Relaxed surfaces of BiYNa2Te4 (P2/m)

Miller indices refer to the conventional cell with roughly a = 7.7 Å, b = 4.4 Å, c = 7.9 Å, beta = 108.8°. A slab's termination, or an adsorbate's site, needn't be the most stable one. Unless it was free, the lattice is the bulk crystal's, which may come from another functional.

A (10-1) slab (2 Bi, 4 Na, 8 Te and 2 Y atoms), relaxed in r2SCAN+rVV10 with the first 8 atoms held:
16
Lattice="4.4295 0 0 0 9.0568 0 0 0 24.9114" pbc="T T F"
Te 2.215 2.214 10.786
Bi 0 0 10.856
Na 0 4.528 10.856
Te 2.215 6.843 10.927
Na 2.215 2.337 14.023
Y 2.215 6.865 14.023
Te 0 9.028 13.985
Te 0 4.702 14.062
Te 0 4.306 7.521
Te 0 0.083 7.669
Na 2.215 6.657 7.716
Y 2.215 2.272 7.838
Bi 0 4.544 16.997
Te 2.215 6.858 17.062
Na 0 0.107 17.179
Te 2.215 2.452 17.245

A (111) slab (4 Bi, 8 Na, 16 Te and 4 Y atoms), relaxed in r2SCAN+rVV10 with the first 16 atoms held:
32
Lattice="8.886 0 0 -0.0025 9.0327 0 0 0 24.9386" pbc="T T F"
Te 6.642 2.179 10.816
Bi 0 0 10.886
Y 4.443 0 10.886
Te 2.246 2.183 10.852
Na -0.001 4.516 10.886
Na 4.442 4.516 10.886
Te 6.637 6.85 10.92
Te 2.242 6.854 10.956
Te 0.038 0.01 14.018
Te 4.434 0.006 13.982
Na 2.234 2.344 14.052
Na 6.677 2.344 14.052
Te 0.034 4.681 14.123
Te 4.429 4.677 14.087
Y 2.232 6.86 14.052
Bi 6.675 6.86 14.052
Te 4.478 4.335 7.614
Te 8.84 4.324 7.58
Na 2.215 6.669 7.75
Te 4.482 0.037 7.805
Te 8.841 0.03 7.759
Na 6.659 6.695 7.75
Y 6.654 2.215 7.887
Bi 2.212 2.334 7.901
Bi 4.463 4.526 17.037
Y 0.022 4.645 17.052
Te 2.193 6.823 17.133
Na 0.016 0.165 17.188
Na 4.46 0.191 17.189
Te 6.72 6.83 17.18
Te 2.197 2.525 17.325
Te 6.721 2.536 17.358

A (10-1) slab (4 Bi, 8 Na, 16 Te and 4 Y atoms), relaxed in r2SCAN+rVV10:
32
Lattice="8.859 0 0 0 9.0568 0 0 0 27.9693" pbc="T T F"
Te 2.257 6.766 7.629
Te 6.602 6.766 7.629
Na 0 4.766 7.816
Bi 0 8.501 7.758
Y 2.292 6.878 10.703
Y 6.567 6.878 10.703
Te 4.429 9.033 10.703
Te 0 9.052 10.655
Te 4.429 4.665 10.799
Te 0 4.689 10.871
Na 2.3 2.316 11.018
Na 6.559 2.316 11.018
Na 4.429 0.134 13.785
Te 2.19 6.887 13.82
Te 6.669 6.887 13.82
Bi 4.429 4.68 13.914
Te 2.239 2.46 14.149
Te 6.62 2.46 14.149
Bi 0 4.667 14.055
Na 0 0.157 14.185
Na 2.129 7.031 16.951
Na 6.73 7.031 16.951
Te 4.429 4.658 17.099
Te 0 4.682 17.17
Te 0 0.314 17.266
Te 4.429 0.295 17.314
Y 2.138 2.469 17.266
Y 6.721 2.469 17.266
Bi 4.429 0.846 20.212
Na 4.429 4.582 20.153
Te 2.172 2.581 20.34
Te 6.687 2.581 20.34

A (001) slab (4 Bi, 8 Na, 16 Te and 4 Y atoms), relaxed in r2SCAN+rVV10:
32
Lattice="7.7032 0 0 0 8.859 0 0 0 30.1954" pbc="T T F"
Na 5.107 0.099 8.1
Na 1.262 6.566 8.235
Te 2.562 0.017 9.628
Te 6.394 2.29 9.599
Te 2.645 4.375 9.634
Te 6.305 6.613 9.555
Bi 7.582 0.041 11.287
Y 3.884 2.224 11.405
Bi 0.125 4.412 11.411
Y 3.817 6.615 11.416
Te 1.306 2.199 13.144
Te 5.132 4.426 13.148
Te 5.107 8.845 13.142
Te 1.312 6.661 13.172
Na 2.568 -0.001 15.145
Na 6.42 2.203 15.098
Na 2.586 4.429 15.051
Na 6.437 6.632 15.098
Te 3.842 2.231 17.024
Te 0.021 8.856 17.048
Te 0.046 4.416 17.053
Te 3.848 6.629 17.052
Y 1.336 2.185 18.779
Y 1.27 6.653 18.79
Bi 5.028 8.842 18.785
Bi 5.275 4.471 18.908
Te 6.552 2.183 20.64
Te 2.591 4.446 20.568
Te 6.462 6.719 20.596
Te 2.508 8.805 20.561
Na 3.891 2.137 21.96
Na 0.046 4.528 22.095

A (101) slab (6 Bi, 12 Na, 24 Te and 6 Y atoms), relaxed in r2SCAN+rVV10:
48
Lattice="8.859 0 0 0 12.6726 0 0 0 28.8816" pbc="T T F"
Te 0 9.384 7.707
Te 4.429 9.58 7.719
Na 0 12.301 7.796
Bi 4.429 6.735 8.022
Te 2.203 6.363 9.81
Te 6.656 6.363 9.81
Y 2.119 9.508 9.783
Y 6.74 9.508 9.783
Te 2.243 0.018 9.874
Te 6.616 0.018 9.874
Na 2.242 3.207 10.198
Na 6.617 3.207 10.198
Te 4.429 9.55 11.989
Bi 0 12.656 12.009
Na 4.429 6.361 12.131
Te 0 9.572 12.06
Bi 4.429 12.588 12.188
Te 4.429 3.142 12.322
Te 0 3.172 12.281
Na 0 6.401 12.303
Te 2.201 0.022 14.341
Te 6.658 0.022 14.341
Y 2.215 3.116 14.441
Y 6.644 3.116 14.441
Na 2.215 9.453 14.441
Na 6.644 9.453 14.441
Te 2.228 6.21 14.54
Te 6.631 6.21 14.54
Te 0 3.091 16.559
Te 4.429 3.061 16.601
Na 4.429 12.505 16.579
Bi 0 6.317 16.693
Te 4.429 9.333 16.821
Na 0 12.544 16.75
Bi 4.429 6.249 16.873
Te 0 9.355 16.893
Na 2.188 3.025 18.684
Na 6.671 3.025 18.684
Te 2.186 6.214 19.008
Te 6.673 6.214 19.008
Y 2.311 9.397 19.099
Y 6.548 9.397 19.099
Te 2.226 12.542 19.072
Te 6.633 12.542 19.072
Bi 0 12.17 20.859
Na 4.429 6.604 21.086
Te 0 9.325 21.163
Te 4.429 9.521 21.175
